Relaxed structures from a DFT study of a regular O atom near the interface of Al2O3 on cation-terminated In0.5Ga0.5As(001)

They can include metastable forms and reference structures, such as a clean host or a free molecule. Learned potentials proposed many of the starting structures, and made any amorphous part.

A reaction's end (Al58As48Ga28H3In28O98, charge +1), relaxed in r2SCAN:
263
Lattice="11.849 0 0 0 11.7451 0 0.4268 0.5867 31.418" pbc="T T T"
Ga 9.096 3.001 0.073
O 7.935 10.627 0.159
In 11.368 6.652 0.301
In 6.146 0.103 0.441
Ga 3.03 3.203 0.45
Ga 2.917 9.214 0.914
Ga 8.829 9.169 0.87
H 10.819 11.288 1.039
As 10.236 4.678 1.608
As 4.504 4.768 1.642
As 7.614 1.818 1.727
As 7.454 7.39 1.777
As 1.57 7.451 1.799
As 1.654 1.672 1.873
As 4.462 10.649 2.016
As 10.291 10.526 2.246
In 11.856 3.249 3.133
In 5.968 3.262 3.199
Ga 8.908 6.046 3.243
Ga 3.096 6.08 3.227
In 5.981 8.958 3.327
Ga 3.008 0.322 3.408
Ga 8.867 0.413 3.367
In 0.211 8.991 3.431
As 1.678 4.624 4.65
As 10.307 1.842 4.745
As 10.287 7.549 4.709
As 7.575 10.52 4.725
As 4.434 1.789 4.75
As 7.569 4.641 4.753
As 4.326 7.583 4.766
As 1.711 10.553 4.845
In 5.986 0.252 6.211
In 11.884 0.311 6.199
Ga 3.029 3.212 6.192
Ga 8.945 3.23 6.242
In 0.091 6.106 6.162
In 5.986 6.136 6.205
Ga 8.959 9.064 6.185
Ga 3.039 9.071 6.283
As 10.314 10.54 7.639
As 7.594 1.726 7.67
As 1.669 1.751 7.657
As 4.387 4.667 7.658
As 10.339 4.675 7.671
As 1.651 7.589 7.67
As 7.587 7.622 7.655
As 4.41 10.542 7.702
Ga 3.029 0.279 9.128
Ga 8.964 0.257 9.124
In 5.997 3.209 9.132
Ga 3.036 6.132 9.117
Ga 8.974 6.158 9.107
In 11.9 9.075 9.124
In 11.925 3.202 9.152
In 6.004 9.074 9.164
As 4.399 1.742 10.586
As 10.333 1.712 10.598
As 1.663 4.707 10.587
As 7.612 4.701 10.568
As 4.408 7.567 10.591
As 10.331 7.589 10.599
As 7.614 10.543 10.6
As 1.646 10.556 10.568
In 6.046 0.313 12.048
Ga 3.03 3.237 12.012
Ga 8.984 3.236 12.022
Ga 2.999 9.045 11.981
Ga 8.959 9.046 12.049
In 11.927 0.256 12.099
In 6.042 6.147 12.096
In 11.937 6.151 12.108
As 4.394 10.509 13.358
As 1.654 1.829 13.487
As 7.629 1.824 13.5
As 4.412 4.659 13.498
As 10.309 10.486 13.513
As 10.357 4.644 13.553
As 7.651 7.595 13.587
As 1.666 7.656 13.56
Ga 3.077 0.284 14.739
Ga 8.994 0.306 14.891
Ga 3.057 6.133 14.935
In 5.985 9.149 14.9
In 5.97 3.204 15.018
In 11.937 3.229 15.112
Ga 9.019 6.073 15.066
In 11.808 9 15.077
As 1.618 10.712 16.192
As 4.502 1.474 16.325
As 7.466 10.777 16.299
As 4.504 7.57 16.379
As 10.377 1.59 16.491
As 7.651 4.552 16.524
As 1.775 4.726 16.485
As 10.38 7.443 16.681
Ga 2.911 9.069 17.394
Ga 8.767 9.127 17.488
Ga 3.086 2.928 17.61
In 6.434 6.461 17.781
In 0.45 0.499 17.994
Ga 8.897 2.842 17.989
O 1.536 8.021 18.136
In 6.106 0.409 18.263
In 0.498 6.209 18.293
O 7.389 8.181 18.383
O 1.64 2.139 18.568
O 7.875 1.513 18.906
O 4.364 3.356 18.919
H 9.668 3.724 19.005
O 2.828 10.047 19.068
O 8.766 10.183 19.11
O 3.4 6.049 19.491
O 4.361 0.724 19.577
Al 1.372 9.009 19.568
O 0.758 4.641 19.75
Al 7.24 9.32 19.747
O 5.746 10.27 19.66
Al 4.609 4.864 19.763
O 6.106 5.847 19.779
O 11.516 9.347 19.814
O 11.703 11.767 19.927
Al 1.186 2.974 20.052
Al 10.219 10.656 20.101
Al 4.063 10.81 20.118
Al 4.412 2.273 20.542
O 11.825 6.978 20.456
Al 8.063 1.498 20.72
O 11.507 2.513 20.812
O 6.318 2.231 20.877
O 2.297 8.348 20.928
Al 3.134 6.843 20.973
O 9.626 0.512 21.086
O 2.643 2.953 21.059
Al 0.504 5.534 21.23
O 7.231 8.237 21.188
Al 6.244 6.734 21.34
Al 11.038 8.359 21.319
O 4.794 4.053 21.354
O 9.627 9.575 21.408
O 8.612 3.12 21.482
Al 11.477 0.843 21.584
O 3.223 10.648 21.776
Al 10.341 3.301 21.93
Al 6.759 3.721 21.879
O 7.397 11.952 21.893
O 2.17 5.688 21.979
O 4.593 6.945 21.964
O 4.349 1.233 22.141
O 11.004 4.929 22.215
O 6.974 5.465 22.348
O 1.288 0.951 22.356
Al 3.125 4.098 22.405
Al 2.189 9.277 22.448
O 9.927 7.409 22.451
Al 8.531 8.578 22.483
O 0.37 9.062 22.506
Al 6.034 1.127 22.559
Al 9.034 11.507 22.777
Al 2.917 12.144 22.771
O 10.915 11.465 23.004
O 11.058 2.376 23.265
O 6.559 2.735 23.334
Al 10.308 6.04 23.462
O 1.656 3.763 23.563
O 2.941 8.133 23.602
O 4.202 4.762 23.691
O 8.591 9.989 23.662
Al 1.072 2.084 23.759
Al 3.869 6.587 23.758
O 7.662 7.701 23.83
Al 11.832 10.231 23.803
O 8.899 1.19 23.917
Al 7.307 6.005 24.04
O 1.81 10.34 24.059
O 8.991 5.19 24.243
O 6.221 0.496 24.326
O 2.843 1.299 24.32
O 11.774 6.379 24.424
Al 7.395 1.805 24.549
Al 1.217 5.132 24.651
O 5.335 6.834 24.707
Al 10.363 1.715 24.89
Al 2.424 8.983 25.068
Al 8.226 8.951 25.086
O 12.145 1.473 25.22
Al 5.089 4.625 25.223
O 6.838 4.793 25.249
O 2.649 6.009 25.18
O 11.035 9.56 25.225
O 6.398 9.552 25.367
O 9.501 7.573 25.581
Al 8.59 4.153 25.72
Al 11.419 7.766 25.699
Al 3.748 1.431 25.826
O 10.302 3.393 25.827
Al 6.138 11.241 25.771
Al 5.425 8.178 25.864
O 7.885 2.521 26.03
O 4.613 3.029 25.983
O 9.805 0.511 26.239
O 1.12 4.325 26.239
O 1.262 8.33 26.197
O 3.752 8.766 26.198
O 4.632 11.776 26.481
O 8.617 9.716 26.692
Al 10.312 10.519 26.687
Al 0.756 1.04 26.821
Al 2.657 5.23 26.888
O 4.548 5.364 26.864
O 2.447 1.413 27.09
Al 11.543 3.686 27.099
O 11.154 6.522 27.059
Al 9.386 6.648 27.074
O 6.57 7.512 27.096
O 12.129 11.164 27.053
O 7.017 12.019 27.152
Al 8.515 1.272 27.333
O 8.703 5.051 27.28
Al 2.63 8.133 27.575
Al 4.821 3.63 27.749
O 11.61 2.08 27.869
O 1.946 6.504 27.939
Al 7.641 8.875 28.025
Al 5.602 6.337 28.113
O 3.054 3.97 28.218
O 10.834 9.462 28.222
Al 5.562 11.911 28.323
O 4.907 2.003 28.424
O 4.187 7.582 28.403
O 8.779 2.646 28.512
O 6.225 4.586 28.483
Al 12.147 6.239 28.453
O 8.868 7.488 28.469
O 6.038 9.776 28.46
Al 12.231 10.415 28.614
Al 3.232 1.512 28.684
Al 7.984 4.183 28.717
O 12.097 4.485 28.699
O 1.948 9.486 28.709
O 9.327 12.028 28.772
O 3.851 11.644 29.088
Al 10.602 1.435 29.241
Al 5.215 8.562 29.448
Al 1.773 3.857 29.48
Al 9.99 8.491 29.46
O 8.431 9.525 29.529
O 6.206 7.104 29.739
O 11.433 7.19 29.69
O 11.864 11.8 29.707
O 2.029 2.116 29.795
Al 3.023 10.343 29.817
Al 8.185 11.204 29.814
O 6.62 12.056 29.816
O 8.302 4.677 30.442
O 10.69 2.373 30.739
O 4.174 9.287 30.65
O 2.151 4.683 30.94
H 4.508 2.885 31.095
O 10.429 8.839 31.194
In 1.053 0.954 31.29
O 2.179 10.855 31.266
In 6.967 6.153 31.41

A reaction's end (Al58As48Ga28H3In28O98, charge +1), relaxed in r2SCAN:
263
Lattice="11.849 0 0 0 11.7451 0 0.4268 0.5867 31.418" pbc="T T T"
H 9.801 0.989 0.046
In 6.542 5.725 0.03
In 0.636 0.178 0.052
O 8.002 10.717 0.113
Ga 8.887 3.196 0.215
In 11.419 6.701 0.282
In 6.156 0.109 0.428
Ga 3.079 3.28 0.418
Ga 2.972 9.161 0.935
Ga 9.048 9.363 0.865
As 10.293 4.72 1.613
As 4.534 4.845 1.644
As 7.608 7.539 1.742
As 1.773 1.729 1.847
As 7.586 1.815 1.78
As 1.555 7.485 1.864
As 10.633 10.858 1.896
As 4.487 10.656 2.015
In 0.085 3.243 3.124
In 5.968 3.324 3.224
Ga 3.115 6.122 3.25
Ga 8.948 6.113 3.239
Ga 9.068 0.381 3.277
In 6.057 8.992 3.309
Ga 3.051 0.364 3.417
In 0.127 9.161 3.354
As 10.359 1.875 4.732
As 1.716 4.649 4.657
As 7.611 4.692 4.737
As 10.34 7.608 4.686
As 7.681 10.564 4.658
As 4.481 1.814 4.768
As 4.381 7.63 4.752
As 1.739 10.579 4.821
In 0.135 6.16 6.14
In 0.086 0.342 6.19
In 6.081 0.273 6.17
Ga 3.063 3.235 6.2
Ga 8.987 3.268 6.221
In 6.022 6.173 6.202
Ga 8.999 9.095 6.163
Ga 3.078 9.111 6.26
As 10.378 4.72 7.647
As 7.624 7.661 7.645
As 10.35 10.571 7.625
As 1.702 1.781 7.663
As 7.642 1.762 7.657
As 4.424 4.699 7.653
As 1.696 7.627 7.658
As 4.465 10.584 7.665
Ga 3.074 0.302 9.111
Ga 9.002 0.284 9.114
In 6.03 3.231 9.12
In 11.947 3.236 9.14
Ga 3.067 6.161 9.11
Ga 9.004 6.188 9.094
In 6.029 9.104 9.149
In 11.931 9.102 9.11
As 10.362 1.741 10.591
As 4.43 1.767 10.579
As 1.689 4.734 10.579
As 7.641 4.725 10.558
As 4.437 7.595 10.583
As 10.36 7.616 10.589
As 1.682 10.58 10.553
As 7.641 10.569 10.587
In 6.069 0.33 12.041
Ga 3.052 3.256 12.005
Ga 9.004 3.255 12.017
Ga 3.019 9.065 11.974
Ga 8.979 9.067 12.039
In 11.954 0.274 12.085
In 6.064 6.165 12.085
In 11.956 6.17 12.1
As 4.413 10.526 13.353
As 1.673 1.846 13.482
As 7.646 1.842 13.496
As 4.43 4.678 13.493
As 10.373 4.664 13.548
As 10.33 10.507 13.504
As 7.668 7.613 13.58
As 1.683 7.674 13.556
Ga 3.09 0.294 14.735
Ga 9.004 0.316 14.886
Ga 3.067 6.146 14.931
In 5.995 9.157 14.896
In 5.981 3.216 15.014
In 11.944 3.238 15.105
Ga 9.031 6.088 15.061
In 11.815 9.01 15.071
As 1.629 10.719 16.189
As 4.507 1.488 16.323
As 7.472 10.786 16.296
As 4.509 7.58 16.379
As 10.381 1.601 16.489
As 7.663 4.561 16.522
As 1.781 4.734 16.48
As 10.387 7.455 16.68
Ga 2.909 9.072 17.398
Ga 8.762 9.128 17.486
Ga 3.078 2.93 17.609
In 6.431 6.457 17.782
In 0.446 0.497 17.988
Ga 8.895 2.843 17.991
O 1.531 8.024 18.136
In 6.097 0.41 18.262
In 0.502 6.206 18.294
O 7.386 8.178 18.382
O 1.631 2.14 18.566
O 7.867 1.516 18.907
O 4.351 3.353 18.924
H 9.66 3.72 19.017
O 2.818 10.047 19.075
O 8.755 10.181 19.111
O 3.376 6.04 19.497
O 4.35 0.719 19.582
Al 1.363 9.009 19.571
Al 7.23 9.315 19.748
O 5.736 10.264 19.662
O 0.737 4.634 19.752
Al 4.592 4.861 19.766
O 6.086 5.846 19.779
O 11.507 9.342 19.819
O 11.692 11.762 19.921
Al 1.17 2.968 20.052
Al 10.208 10.649 20.1
Al 4.054 10.806 20.125
Al 4.394 2.27 20.543
O 11.811 6.971 20.458
Al 8.05 1.493 20.72
O 11.496 2.505 20.823
O 6.301 2.224 20.879
O 2.283 8.342 20.932
Al 3.113 6.833 20.98
O 9.614 0.505 21.086
O 2.625 2.945 21.061
Al 0.481 5.525 21.233
O 7.214 8.23 21.19
Al 6.225 6.728 21.343
Al 11.024 8.35 21.321
O 4.775 4.048 21.358
O 9.613 9.568 21.409
O 8.596 3.111 21.489
Al 11.467 0.829 21.579
O 3.211 10.641 21.786
Al 10.325 3.291 21.937
Al 6.74 3.714 21.883
O 7.382 11.945 21.891
O 2.148 5.677 21.985
O 4.573 6.931 21.969
O 4.328 1.232 22.147
O 10.981 4.921 22.22
O 1.272 0.943 22.365
Al 3.104 4.088 22.408
O 6.952 5.459 22.354
O 9.911 7.401 22.453
Al 8.516 8.568 22.483
O 0.355 9.05 22.51
Al 2.174 9.267 22.454
Al 6.014 1.117 22.554
Al 9.022 11.494 22.772
Al 2.901 12.137 22.779
O 10.904 11.456 23.003
O 11.039 2.377 23.282
O 6.538 2.724 23.334
Al 10.28 6.03 23.468
O 1.638 3.75 23.571
O 2.919 8.115 23.607
O 4.18 4.744 23.702
O 8.577 9.979 23.663
Al 1.048 2.074 23.766
Al 3.85 6.569 23.766
O 7.65 7.692 23.833
Al 11.813 10.217 23.805
O 8.884 1.174 23.914
Al 7.263 6.001 24.052
O 1.789 10.323 24.069
O 6.2 0.481 24.323
O 2.819 1.278 24.338
O 8.961 5.185 24.256
O 11.748 6.364 24.432
Al 7.378 1.787 24.538
Al 1.191 5.117 24.658
O 5.323 6.831 24.697
Al 10.338 1.707 24.896
Al 8.207 8.942 25.085
Al 2.4 8.963 25.073
O 12.123 1.468 25.232
Al 5.061 4.578 25.232
O 2.622 5.992 25.189
O 11.018 9.551 25.23
O 6.805 4.778 25.255
O 6.378 9.541 25.363
O 9.487 7.564 25.592
Al 8.557 4.144 25.726
Al 11.395 7.748 25.709
Al 3.72 1.403 25.848
O 10.273 3.38 25.849
Al 6.118 11.229 25.771
Al 5.405 8.17 25.859
O 7.862 2.509 26.014
O 4.588 2.994 26.001
O 9.782 0.507 26.243
O 1.093 4.303 26.249
O 1.238 8.31 26.206
O 3.728 8.744 26.201
O 4.608 11.748 26.488
O 8.592 9.708 26.691
Al 10.285 10.508 26.686
Al 0.743 1.022 26.823
Al 2.628 5.201 26.897
O 4.51 5.334 26.862
O 2.424 1.387 27.118
Al 11.516 3.671 27.111
O 11.132 6.481 27.064
Al 9.365 6.629 27.078
O 6.545 7.494 27.089
O 12.101 11.155 27.074
O 6.988 12.014 27.152
Al 8.475 1.281 27.329
O 8.661 5.043 27.287
Al 2.605 8.099 27.574
Al 4.78 3.599 27.769
O 11.59 2.058 27.889
O 1.916 6.474 27.947
Al 7.62 8.855 28.02
Al 5.573 6.315 28.104
O 3.015 3.935 28.233
O 10.813 9.438 28.21
Al 5.524 11.892 28.318
O 4.859 1.972 28.447
O 4.162 7.555 28.401
O 6.015 9.765 28.433
O 8.675 2.64 28.518
O 6.174 4.573 28.488
Al 12.12 6.199 28.465
O 8.849 7.478 28.467
Al 12.218 10.373 28.618
Al 3.181 1.481 28.734
Al 7.927 4.188 28.724
O 12.064 4.441 28.729
O 1.929 9.446 28.719
O 9.308 12.003 28.743
O 3.819 11.608 29.097
Al 10.648 1.295 29.201
Al 5.205 8.548 29.42
Al 1.753 3.811 29.513
Al 9.97 8.479 29.459
O 8.403 9.509 29.53
O 6.205 7.11 29.714
O 11.396 7.153 29.691
O 11.861 11.754 29.734
Al 3.021 10.288 29.823
Al 8.156 11.189 29.79
O 6.588 12.024 29.811
O 1.968 2.065 29.859
O 8.243 4.754 30.439
O 4.19 9.248 30.651
O 10.424 2.251 30.787
O 2.139 4.701 30.933
H 4.548 3.006 31.01
O 10.491 8.889 31.15
O 2.2 10.763 31.286

A reaction's end (Al58As48Ga28H3In28O98, charge +1), relaxed in HSE06:
263
Lattice="11.849 0 0 0 11.7451 0 0.4268 0.5867 31.418" pbc="T T T"
In 6.513 5.574 0
Ga 9.065 2.999 0.051
O 7.917 10.614 0.15
In 11.346 6.642 0.3
In 6.145 0.085 0.445
Ga 3.033 3.202 0.452
Ga 2.925 9.195 0.895
Ga 8.812 9.159 0.857
H 10.817 11.288 1.045
As 10.22 4.669 1.606
As 7.6 1.809 1.726
As 4.507 4.759 1.655
As 7.442 7.383 1.785
As 1.552 7.45 1.793
As 1.651 1.676 1.883
As 4.461 10.633 2.018
As 10.28 10.516 2.237
In 11.837 3.245 3.134
In 5.967 3.251 3.205
Ga 8.903 6.04 3.246
Ga 3.082 6.078 3.223
In 5.974 8.948 3.335
Ga 3.008 0.312 3.41
Ga 8.858 0.405 3.364
In 0.2 8.992 3.426
As 1.663 4.617 4.646
As 10.302 1.832 4.746
As 10.287 7.545 4.71
As 7.564 10.513 4.727
As 4.433 1.781 4.754
As 7.561 4.635 4.756
As 4.32 7.574 4.768
As 1.699 10.546 4.843
In 5.982 0.244 6.213
In 11.878 0.305 6.199
Ga 3.02 3.207 6.19
Ga 8.939 3.223 6.245
In 0.085 6.101 6.161
In 5.978 6.128 6.205
Ga 8.954 9.058 6.187
Ga 3.031 9.064 6.283
As 10.312 10.535 7.64
As 1.657 1.745 7.658
As 7.583 1.72 7.672
As 4.384 4.66 7.658
As 10.338 4.671 7.671
As 1.64 7.582 7.671
As 7.576 7.614 7.654
As 4.406 10.536 7.701
Ga 3.022 0.273 9.128
Ga 8.959 0.252 9.127
In 5.99 3.204 9.132
Ga 3.031 6.127 9.12
Ga 8.967 6.152 9.108
In 11.895 9.071 9.124
In 11.918 3.198 9.152
In 5.998 9.069 9.162
As 4.397 1.737 10.586
As 10.332 1.709 10.599
As 1.653 4.7 10.588
As 7.601 4.694 10.569
As 4.407 7.564 10.592
As 10.329 7.587 10.598
As 7.603 10.537 10.6
As 1.637 10.551 10.57
In 6.039 0.307 12.046
Ga 3.025 3.23 12.014
Ga 8.978 3.229 12.023
Ga 2.995 9.041 11.984
Ga 8.953 9.041 12.05
In 11.924 0.254 12.098
In 6.037 6.143 12.094
In 11.933 6.151 12.104
As 4.392 10.508 13.363
As 1.647 1.821 13.492
As 7.617 1.816 13.5
As 10.355 4.645 13.547
As 4.41 4.655 13.497
As 10.308 10.486 13.511
As 7.641 7.59 13.587
As 1.658 7.651 13.562
Ga 3.075 0.279 14.753
Ga 8.987 0.299 14.894
Ga 3.054 6.128 14.937
In 5.982 9.147 14.898
In 5.966 3.202 15.013
In 11.932 3.233 15.101
Ga 9.018 6.07 15.065
In 11.807 9.005 15.071
As 1.609 10.708 16.206
As 4.509 1.478 16.332
As 7.461 10.764 16.306
As 4.506 7.567 16.375
As 10.374 1.602 16.48
As 7.642 4.553 16.52
As 1.767 4.718 16.487
As 10.39 7.44 16.673
Ga 2.909 9.06 17.401
Ga 8.766 9.11 17.49
Ga 3.083 2.924 17.624
In 6.427 6.456 17.786
In 0.434 0.516 17.983
Ga 8.882 2.837 17.99
O 1.537 8.012 18.147
In 6.11 0.401 18.263
In 0.501 6.205 18.293
O 7.385 8.169 18.383
O 1.634 2.137 18.576
O 7.866 1.506 18.91
O 4.359 3.352 18.932
H 9.652 3.724 19.01
O 2.845 10.03 19.073
O 8.775 10.16 19.109
O 3.403 6.039 19.505
O 4.378 0.717 19.58
Al 1.384 9 19.578
Al 7.244 9.308 19.747
O 5.758 10.267 19.664
O 0.751 4.636 19.751
Al 4.607 4.856 19.779
O 6.1 5.841 19.777
O 11.537 9.349 19.835
O 11.686 11.768 19.903
Al 1.189 2.973 20.061
Al 10.223 10.642 20.104
Al 4.074 10.805 20.121
Al 4.419 2.268 20.548
O 11.828 6.973 20.453
Al 8.067 1.492 20.724
O 11.512 2.505 20.823
O 6.324 2.229 20.881
O 2.307 8.342 20.935
Al 3.136 6.835 20.982
O 9.626 0.499 21.084
O 2.646 2.951 21.066
Al 0.502 5.53 21.229
O 7.233 8.224 21.186
Al 6.246 6.723 21.34
Al 11.048 8.351 21.324
O 4.797 4.043 21.364
O 9.632 9.555 21.401
O 8.621 3.111 21.483
Al 11.48 0.828 21.569
O 3.223 10.65 21.774
Al 10.347 3.293 21.937
Al 6.768 3.71 21.882
O 7.406 11.957 21.901
O 2.166 5.682 21.981
O 4.598 6.936 21.966
O 4.359 1.224 22.142
O 11.007 4.923 22.217
O 6.984 5.456 22.343
O 1.287 0.95 22.355
Al 3.125 4.099 22.409
Al 2.195 9.277 22.449
O 9.933 7.4 22.451
Al 8.537 8.565 22.478
O 0.379 9.048 22.513
Al 6.042 1.125 22.563
Al 9.046 11.5 22.773
Al 2.918 12.147 22.767
O 10.928 11.451 22.982
O 11.059 2.385 23.281
O 6.576 2.724 23.332
Al 10.317 6.036 23.465
O 1.66 3.76 23.567
O 2.95 8.132 23.597
O 4.2 4.77 23.69
O 8.599 9.976 23.65
Al 1.065 2.084 23.754
Al 3.871 6.588 23.757
O 7.664 7.694 23.829
Al 11.839 10.224 23.796
O 8.922 1.17 23.921
Al 7.331 5.993 24.032
O 1.815 10.332 24.052
O 9.002 5.186 24.248
O 6.237 0.493 24.33
O 2.845 1.296 24.317
O 11.778 6.376 24.427
Al 7.419 1.793 24.536
Al 1.222 5.131 24.649
O 5.326 6.832 24.718
Al 10.363 1.728 24.908
Al 2.428 8.976 25.059
Al 8.233 8.951 25.08
O 12.146 1.483 25.223
Al 5.089 4.66 25.222
O 6.842 4.8 25.243
O 2.65 6.01 25.177
O 11.047 9.567 25.226
O 6.406 9.558 25.373
O 9.51 7.578 25.574
Al 8.593 4.158 25.732
Al 11.423 7.769 25.695
Al 3.754 1.451 25.818
O 10.308 3.404 25.848
Al 6.151 11.249 25.782
Al 5.43 8.184 25.865
O 7.908 2.521 26.003
O 4.605 3.055 25.978
O 1.122 4.335 26.239
O 1.268 8.332 26.19
O 3.755 8.776 26.188
O 9.815 0.524 26.258
O 4.651 11.81 26.483
O 8.631 9.723 26.679
Al 10.322 10.529 26.684
Al 0.76 1.052 26.82
Al 2.654 5.239 26.884
O 4.54 5.38 26.865
O 2.452 1.423 27.081
Al 11.555 3.692 27.107
O 11.155 6.538 27.061
Al 9.388 6.662 27.071
O 6.573 7.521 27.098
O 12.136 11.179 27.057
O 7.03 12.031 27.16
Al 8.521 1.299 27.344
O 8.692 5.073 27.281
Al 2.638 8.142 27.564
Al 4.814 3.653 27.738
O 11.621 2.087 27.88
O 1.952 6.517 27.936
Al 7.652 8.892 28.015
Al 5.597 6.353 28.112
O 3.051 3.977 28.211
O 10.848 9.481 28.225
Al 5.571 11.961 28.318
O 4.91 2.031 28.419
Al 12.154 6.252 28.447
O 4.192 7.599 28.392
O 8.69 2.672 28.501
O 6.202 4.614 28.483
O 8.875 7.507 28.463
O 6.059 9.777 28.458
Al 0.402 10.423 28.608
Al 3.239 1.534 28.669
Al 7.952 4.213 28.717
O 12.108 4.499 28.696
O 1.967 9.504 28.694
O 9.339 12.067 28.793
O 3.863 11.67 29.078
Al 10.657 1.407 29.264
Al 5.23 8.569 29.433
Al 1.781 3.866 29.477
Al 9.998 8.505 29.451
O 8.451 9.55 29.508
O 6.196 7.106 29.745
O 11.448 7.202 29.688
O 11.898 11.799 29.722
O 2.039 2.124 29.789
Al 3.051 10.354 29.795
Al 8.182 11.223 29.802
O 6.616 12.072 29.82
O 8.27 4.695 30.448
O 4.189 9.293 30.634
O 10.666 2.389 30.723
O 2.164 4.681 30.936
H 4.511 2.867 31.11
O 10.411 8.819 31.194
O 2.208 10.852 31.247
In 1.119 0.94 31.293
